Relaxed crystal structures

Ni3Rh8 (C2/m), relaxed in r2SCAN:
{"group": "C2/m", "cell": {"a": 8.353, "b": 3.743, "c": 9.529, "beta": 105.45}, "sites": [["Ni", "2a", 0, 0, 0], ["Ni", "4i", 0.4531, 0, 0.1773], ["Rh", "4i", 0.0926, 0, 0.6417], ["Rh", "4i", 0.1784, 0, 0.2675], ["Rh", "4i", 0.2755, 0, 0.913], ["Rh", "4i", 0.3653, 0, 0.547]]}

NiV2O6 (C2/m), relaxed in r2SCAN:
{"group": "C2/m", "cell": {"a": 9.359, "b": 3.364, "c": 6.793, "beta": 110.86}, "sites": [["Ni", "2a", 0, 0, 0], ["V", "4i", 0.302, 0.5, 0.3322], ["O", "4i", 0.1454, 0.5, 0.1127], ["O", "4i", 0.4516, 0.5, 0.2563], ["O", "4i", 0.186, 0.5, 0.5602]]}

MgNi2V2O8 (Cmce), relaxed in r2SCAN:
{"group": "Cmce", "cell": {"a": 5.943, "b": 11.35, "c": 8.221}, "sites": [["Mg", "4a", 0, 0, 0], ["Ni", "8e", 0.25, 0.1297, 0.25], ["V", "8f", 0, 0.3749, 0.1171], ["O", "8f", 0, 0.247, 0.2292], ["O", "8f", 0, -0.0004, 0.2472], ["O", "16g", 0.2682, 0.12, 0.0029]]}

NaNiVO4 (R-3), relaxed in r2SCAN:
{"group": "R-3", "cell": {"a": 4.975, "c": 26.12}, "sites": [["Na", "6c", 0, 0, 0.2844], ["Ni", "6c", 0, 0, 0.1645], ["V", "6c", 0, 0, 0.566], ["O", "6c", 0, 0, 0.6296], ["O", "18f", -0.0034, 0.3391, 0.1216]]}

Ni2CrMoO8 (Amm2), relaxed in r2SCAN:
{"group": "Amm2", "cell": {"a": 6.151, "b": 5.581, "c": 8.308}, "sites": [["Ni", "4c", 0.2435, 0, 0], ["Cr", "2a", 0, 0, 0.3558], ["Mo", "2b", 0.5, 0, 0.6427], ["O", "4c", 0.2115, 0, 0.2405], ["O", "4c", 0.2706, 0, 0.7635], ["O", "4d", 0, 0.2494, 0.4733], ["O", "4e", 0.5, 0.2662, 0.5183]]}

Ni2CrWO8 (Amm2), relaxed in r2SCAN:
{"group": "Amm2", "cell": {"a": 6.164, "b": 5.599, "c": 8.323}, "sites": [["Ni", "4c", 0.2421, 0, 0], ["Cr", "2a", 0, 0, 0.3558], ["W", "2b", 0.5, 0, 0.6424], ["O", "4c", 0.2111, 0, 0.2405], ["O", "4c", 0.2696, 0, 0.7642], ["O", "4d", 0, 0.2485, 0.4732], ["O", "4e", 0.5, 0.2667, 0.5185]]}

Mg2Ni4Cr3Mo3O24 (Amm2), relaxed in r2SCAN:
{"group": "Amm2", "cell": {"a": 6.212, "b": 16.789, "c": 8.354}, "sites": [["Mg", "4c", 0.246, 0, -0.0013], ["Ni", "8f", 0.2438, 0.3332, 0], ["Cr", "2a", 0, 0, 0.3614], ["Cr", "4d", 0, 0.3323, 0.3542], ["Mo", "2b", 0.5, 0, 0.6373], ["Mo", "4e", 0.5, 0.3323, 0.6447], ["O", "4c", 0.2099, 0, 0.2486], ["O", "8f", 0.2094, 0.3326, 0.2394], ["O", "4c", 0.2738, 0, 0.7573], ["O", "8f", 0.2725, 0.3331, 0.7647], ["O", "4d", 0, 0.0834, 0.476], ["O", "4d", 0, 0.2494, 0.4709], ["O", "4d", 0, 0.4144, 0.4708], ["O", "4e", 0.5, 0.0894, 0.5163], ["O", "4e", 0.5, 0.2441, 0.5202], ["O", "4e", 0.5, 0.4203, 0.5216]]}

Ni2CrWO8 (Pmmn), relaxed in r2SCAN:
{"group": "Pmmn", "origin": 2, "cell": {"a": 6.162, "b": 5.583, "c": 8.343}, "sites": [["Ni", "4f", 0.5012, 0.25, 0.7593], ["Cr", "2a", 0.25, 0.25, 0.1066], ["W", "2b", 0.25, 0.75, 0.6057], ["O", "4f", 0.4629, 0.25, 0.9943], ["O", "4f", 0.5221, 0.25, 0.5193], ["O", "4e", 0.25, 0.5031, 0.2202], ["O", "4e", 0.25, 0.4881, 0.7343]]}

Ni2CrWO8 (P2), relaxed in r2SCAN:
{"group": "P2", "cell": {"a": 4.487, "b": 5.57, "c": 4.783, "beta": 89.76}, "sites": [["W", "1a", 0, 0.18, 0], ["Cr", "1b", 0, 0.8182, 0.5], ["Ni", "1c", 0.5, 0.6672, 0], ["Ni", "1d", 0.5, 0.3486, 0.5], ["O", "2e", 0.2271, 0.1101, 0.6782], ["O", "2e", 0.2159, 0.8909, 0.1896], ["O", "2e", 0.2625, 0.3878, 0.1562], ["O", "2e", 0.2497, 0.6355, 0.6489]]}

Ni2CrWO8 (P1), relaxed in r2SCAN:
{"group": "P1", "cell": {"a": 4.492, "b": 5.571, "c": 4.789, "alpha": 88.92, "beta": 90, "gamma": 88.2}, "sites": [["W", "1a", 0, 0.18, 0], ["Cr", "1a", -0.0432, 0.8184, 0.4999], ["Ni", "1a", 0.4753, 0.6662, -0.0061], ["Ni", "1a", 0.4838, 0.3491, 0.5009], ["O", "1a", 0.2129, 0.1135, 0.6804], ["O", "1a", 0.7579, 0.1081, 0.3236], ["O", "1a", 0.1926, 0.8893, 0.1814], ["O", "1a", 0.7591, 0.8904, 0.8023], ["O", "1a", 0.2424, 0.3903, 0.1567], ["O", "1a", 0.7163, 0.3844, 0.8446], ["O", "1a", 0.228, 0.6378, 0.6435], ["O", "1a", 0.7286, 0.6325, 0.3472]]}

Ni2CrWO8 (Pmma), relaxed in r2SCAN:
{"group": "Pmma", "cell": {"a": 6.186, "b": 5.589, "c": 8.349}, "sites": [["Ni", "2a", 0, 0, 0], ["Ni", "2d", 0, 0.5, 0.5], ["Cr", "2e", 0.25, 0, 0.3577], ["W", "2f", 0.25, 0.5, 0.8541], ["O", "4i", 0.0397, 0, 0.2422], ["O", "4j", 0.0197, 0.5, 0.734], ["O", "4k", 0.25, 0.2499, 0.4736], ["O", "4k", 0.25, 0.2352, 0.9797]]}
